Relaxed crystal structures

RbVO2 (I-42d), relaxed in r2SCAN:
{"group": "I-42d", "cell": {"a": 5.935, "c": 7.651}, "sites": [["V", "4a", 0, 0, 0], ["Rb", "4b", 0, 0, 0.5], ["O", "8d", 0.1137, 0.25, 0.125]]}
